Relaxed structures: Pm-3m VIr3(111) on Fm-3m Pt(111)

1 cell of VIr3(111) on 4 of Pt(111), with [01-1] along [10-1]; the film is strained by +3.6% and +3.6% in the plane and −1.3% along its normal. The learned potential PET-MAD placed the film on the substrate, for up to three pairs of terminations. DFT then relaxed up to 6 Å on each side of the interface, with the rest of the substrate held and the rest of the film rigid, and the same atoms of each slab alone.

The interface (18 Ir, 24 Pt and 6 V atoms), relaxed in r2SCAN+rVV10:
48
Lattice="5.5655 0 0 -2.7828 4.8199 0 0 0 38.4" pbc="T T F"
Pt 1.393 0.808 7.061
Pt 4.176 0.808 7.061
Pt 0.002 3.218 7.061
Pt 2.785 3.218 7.061
Pt 0.001 1.607 9.352
Pt 2.784 1.607 9.352
Pt -1.39 4.017 9.352
Pt 1.392 4.017 9.352
Pt 0 0 11.604
Pt 2.783 0 11.604
Pt -1.391 2.41 11.604
Pt 1.391 2.41 11.604
Pt 1.379 0.815 13.854
Pt 4.163 0.811 13.865
Pt -0.011 3.221 13.854
Pt 2.768 3.22 13.854
Pt -0.013 1.618 16.14
Pt 2.774 1.616 16.135
Pt -1.407 4.029 16.114
Pt 1.378 4.028 16.139
Pt 2.805 0.011 18.43
Pt 5.552 0.013 18.434
Pt 1.396 2.413 18.382
Pt 4.18 2.392 18.432
Ir 1.394 0.832 20.61
V 4.156 0.817 20.589
Ir 0.012 3.213 20.615
Ir 2.763 3.206 20.611
Ir 2.791 0.026 22.704
Ir 5.542 0.022 22.695
V 1.392 2.413 22.652
Ir 4.163 2.4 22.702
Ir -0.01 1.617 24.877
Ir 2.783 1.617 24.881
V -1.391 4.009 24.942
Ir 1.387 4.031 24.878
Ir 1.388 0.804 27.033
V 4.178 0.816 26.973
Ir -0.012 3.226 27.033
Ir 2.787 3.224 27.034
Ir -0.007 0.013 29.209
Ir 2.783 0.009 29.21
Ir 4.169 2.41 29.209
V 1.383 2.399 29.29
V -1.388 4.024 31.222
Ir 0.046 1.643 31.3
Ir 2.728 1.64 31.302
Ir 1.393 3.963 31.297

The strained slab of Pm-3m VIr3(111) alone (18 Ir and 6 V atoms), relaxed in r2SCAN+rVV10:
24
Lattice="5.5655 0 0 -2.7828 4.8199 0 0 0 24" pbc="T T F"
V 4.177 0.814 6.741
Ir 1.399 0.871 6.676
Ir 0.068 3.185 6.674
Ir 2.738 3.193 6.675
V 1.413 2.413 8.66
Ir 0.005 0.009 8.755
Ir 2.808 0.01 8.753
Ir -1.378 2.402 8.753
Ir 0.002 1.607 10.927
Ir 2.797 1.611 10.925
Ir 1.405 4.033 10.928
V -1.404 4.027 10.984
V 4.192 0.813 13.021
Ir 1.402 0.801 13.081
Ir 0.002 3.223 13.081
Ir 2.801 3.221 13.082
Ir 0.007 0.011 15.257
Ir 2.797 0.006 15.258
Ir -1.382 2.407 15.257
V 1.398 2.396 15.337
Ir 0.06 1.64 17.348
Ir 2.742 1.637 17.349
V -1.374 4.021 17.269
Ir 1.407 3.96 17.345
